Relaxed structures: P6/mmm YCu5(10-10) on P42/mnm SnO2(100)

4 cells of YCu5(10-10) on 5 of SnO2(100), with [1-210] along [010]; the film is strained by −0.1% and −4.9% in the plane and +2.8% along its normal. The learned potential PET-MAD placed the film on the substrate, for up to three pairs of terminations. DFT then relaxed up to 6 Å on each side of the interface, with the rest of the substrate held and the rest of the film rigid, and the same atoms of each slab alone.

The interface (60 Cu, 80 O, 40 Sn and 12 Y atoms), relaxed in r2SCAN+rVV10:
192
Lattice="0 4.7519 0 -16.0241 0 0 0 0 46.08" pbc="T T F"
O -12.82 1.725 7.124
O -9.615 1.725 7.124
O -6.41 1.725 7.124
O -3.206 1.725 7.124
O -0.001 1.725 7.124
Sn -14.423 2.321 8.158
Sn -11.218 2.321 8.158
Sn -8.013 2.321 8.158
Sn -4.808 2.321 8.158
Sn -1.603 2.321 8.158
O -12.819 3.425 9.018
O -9.614 3.425 9.018
O -6.41 3.425 9.018
O -3.205 3.425 9.018
O 0 3.425 9.018
O -14.423 0.973 9.676
O -11.218 0.973 9.676
O -8.013 0.973 9.676
O -4.809 0.973 9.676
O -1.604 0.973 9.676
Sn -12.821 0.005 10.56
Sn -9.616 0.005 10.56
Sn -6.411 0.005 10.56
Sn -3.206 0.005 10.56
Sn -0.001 0.005 10.56
O -14.423 3.822 11.468
O -11.218 3.822 11.468
O -8.013 3.822 11.468
O -4.809 3.822 11.468
O -1.604 3.822 11.468
O -12.819 1.451 12.019
O -9.614 1.451 12.019
O -6.41 1.451 12.019
O -3.205 1.451 12.019
O 0 1.451 12.019
Sn -14.422 2.376 12.932
Sn -11.217 2.376 12.932
Sn -8.012 2.376 12.932
Sn -4.807 2.376 12.932
Sn -1.602 2.376 12.932
O -12.819 3.3 13.856
O -9.614 3.3 13.856
O -6.41 3.3 13.856
O -3.205 3.3 13.856
O 0 3.3 13.856
O -14.422 0.923 14.385
O -11.217 0.923 14.385
O -8.012 0.923 14.385
O -4.807 0.923 14.385
O -1.602 0.923 14.385
Sn -12.819 0 15.308
Sn -9.614 0 15.308
Sn -6.41 0 15.308
Sn -3.205 0 15.308
Sn 0 0 15.308
O -14.422 3.828 16.232
O -11.217 3.828 16.232
O -8.012 3.828 16.232
O -4.807 3.828 16.232
O -1.602 3.828 16.232
O -12.819 1.452 16.761
O -9.614 1.452 16.761
O -6.41 1.452 16.761
O -3.205 1.452 16.761
O 0 1.452 16.761
Sn -14.422 2.376 17.684
Sn -11.217 2.376 17.684
Sn -8.012 2.376 17.684
Sn -4.807 2.376 17.684
Sn -1.602 2.376 17.684
O -12.819 3.3 18.608
O -9.614 3.3 18.608
O -6.41 3.3 18.608
O -3.205 3.3 18.608
O 0 3.3 18.608
O -14.422 0.923 19.137
O -11.217 0.923 19.137
O -8.012 0.923 19.137
O -4.807 0.923 19.137
O -1.602 0.923 19.137
Sn -12.819 0 20.06
Sn -9.614 0 20.06
Sn -6.41 0 20.06
Sn -3.205 0 20.06
Sn 0 0 20.06
O -11.228 3.831 20.987
O -8.001 3.831 20.986
O -14.432 3.855 21.01
O -4.797 3.855 21.01
O -1.602 3.873 21.026
O -9.615 1.44 21.531
O -12.8 1.475 21.492
O -6.43 1.475 21.493
O -3.203 1.504 21.458
O -0.002 1.504 21.458
Sn -14.411 2.363 22.409
Sn -4.818 2.363 22.409
Sn -1.603 2.377 22.402
Sn -11.211 2.382 22.453
Sn -8.019 2.383 22.453
O -9.615 3.361 23.294
O -12.849 3.265 23.407
O -6.38 3.265 23.406
O -3.2 3.181 23.478
O -0.005 3.181 23.478
O -14.425 0.829 23.75
O -1.603 0.801 23.71
O -4.805 0.83 23.752
O -11.226 0.942 23.936
O -8.003 0.943 23.937
Sn -16.021 0.057 24.74
Sn -3.208 0.057 24.741
Sn -12.805 4.702 24.869
Sn -9.615 4.732 24.852
Sn -6.424 4.7 24.869
O -11.104 3.508 25.643
O -8.126 3.507 25.639
O -1.607 2.67 26.437
O -13.841 2.759 26.457
O -5.397 2.759 26.458
Y -11.854 2.167 27.033
Y -7.385 2.164 27.031
Y -15.713 2.19 27.272
Y -3.525 2.188 27.273
Cu -9.621 0.044 27.421
Cu -1.608 4.438 27.415
Cu -13.701 4.522 27.418
Cu -5.538 4.521 27.419
Cu -11.63 4.575 28.908
Cu -7.611 4.574 28.907
Cu -15.652 4.59 28.955
Cu -3.588 4.589 28.956
Cu -13.637 1.037 29.541
Cu -5.603 1.036 29.542
Cu -9.62 3.387 29.503
Cu -9.62 1.012 29.603
Cu -1.608 1.029 29.568
Cu -13.641 3.436 29.654
Cu -5.6 3.436 29.654
Cu -1.608 3.425 29.697
Cu -11.626 2.212 30.168
Cu -7.615 2.212 30.168
Cu -15.627 2.204 30.276
Cu -3.613 2.204 30.275
Cu -13.607 2.182 31.776
Cu -9.62 2.211 31.764
Cu -5.634 2.182 31.776
Cu -1.608 2.174 31.792
Y -15.614 4.571 31.811
Y -11.61 4.577 31.755
Y -7.631 4.577 31.754
Y -3.628 4.571 31.811
Cu -15.629 2.191 33.284
Cu -11.623 2.191 33.284
Cu -7.617 2.191 33.284
Cu -3.611 2.191 33.284
Cu -13.626 1.002 33.995
Cu -9.62 1.002 33.995
Cu -5.614 1.002 33.995
Cu -1.608 1.002 33.995
Cu -13.626 3.378 33.996
Cu -9.62 3.378 33.996
Cu -5.614 3.378 33.996
Cu -1.608 3.378 33.996
Cu -15.629 4.567 34.672
Cu -11.623 4.567 34.672
Cu -7.617 4.567 34.672
Cu -3.611 4.567 34.672
Y -15.635 2.192 36.231
Y -11.629 2.192 36.231
Y -7.623 2.192 36.231
Y -3.617 2.192 36.231
Cu -13.629 4.569 36.167
Cu -9.623 4.569 36.167
Cu -5.617 4.569 36.167
Cu -1.61 4.569 36.167
Cu -15.634 4.567 37.809
Cu -11.628 4.567 37.809
Cu -7.622 4.567 37.809
Cu -3.616 4.567 37.809
Cu -13.631 1.029 38.295
Cu -9.625 1.029 38.295
Cu -5.619 1.029 38.295
Cu -1.613 1.029 38.295
Cu -13.63 3.352 38.294
Cu -9.624 3.352 38.294
Cu -5.618 3.352 38.294
Cu -1.612 3.352 38.294
Cu -15.635 2.191 38.996
Cu -11.629 2.191 38.996
Cu -7.623 2.191 38.996
Cu -3.617 2.191 38.996

The strained slab of P6/mmm YCu5(10-10) alone (60 Cu and 12 Y atoms), relaxed in r2SCAN+rVV10:
72
Lattice="0 4.7519 0 -16.0241 0 0 0 0 25.6" pbc="T T F"
Y -15.631 2.228 6.963
Y -11.625 2.228 6.963
Y -7.619 2.228 6.963
Y -3.613 2.228 6.963
Cu -13.627 4.604 7.045
Cu -9.621 4.604 7.045
Cu -5.615 4.604 7.045
Cu -1.609 4.604 7.045
Cu -15.629 4.604 8.477
Cu -11.623 4.604 8.477
Cu -7.617 4.604 8.477
Cu -3.611 4.604 8.477
Cu -13.626 1.05 9.181
Cu -9.62 1.05 9.181
Cu -5.614 1.05 9.181
Cu -1.608 1.05 9.181
Cu -13.626 3.406 9.181
Cu -9.62 3.406 9.181
Cu -5.614 3.406 9.181
Cu -1.608 3.406 9.181
Cu -15.629 2.228 9.867
Cu -11.623 2.228 9.867
Cu -7.617 2.228 9.867
Cu -3.611 2.228 9.867
Cu -13.626 2.228 11.396
Cu -9.62 2.228 11.396
Cu -5.614 2.228 11.396
Cu -1.607 2.228 11.396
Y -15.63 4.604 11.375
Y -11.624 4.604 11.375
Y -7.618 4.604 11.375
Y -3.612 4.604 11.375
Cu -15.628 2.228 12.889
Cu -11.622 2.228 12.889
Cu -7.616 2.228 12.889
Cu -3.61 2.228 12.889
Cu -13.625 1.039 13.6
Cu -9.619 1.039 13.6
Cu -5.613 1.039 13.6
Cu -1.607 1.039 13.6
Cu -13.625 3.415 13.601
Cu -9.619 3.415 13.601
Cu -5.613 3.415 13.601
Cu -1.607 3.415 13.601
Cu -15.628 4.604 14.277
Cu -11.622 4.604 14.277
Cu -7.616 4.604 14.277
Cu -3.61 4.604 14.277
Y -15.634 2.229 15.836
Y -11.628 2.229 15.836
Y -7.622 2.229 15.836
Y -3.616 2.229 15.836
Cu -13.627 4.606 15.772
Cu -9.621 4.606 15.772
Cu -5.615 4.606 15.772
Cu -1.609 4.606 15.772
Cu -15.633 4.604 17.414
Cu -11.627 4.604 17.414
Cu -7.621 4.604 17.414
Cu -3.615 4.604 17.414
Cu -13.63 1.067 17.9
Cu -9.624 1.067 17.9
Cu -5.618 1.067 17.9
Cu -1.612 1.067 17.9
Cu -13.629 3.39 17.899
Cu -9.623 3.39 17.899
Cu -5.617 3.39 17.899
Cu -1.611 3.39 17.899
Cu -15.634 2.228 18.601
Cu -11.628 2.228 18.601
Cu -7.622 2.228 18.601
Cu -3.616 2.228 18.601
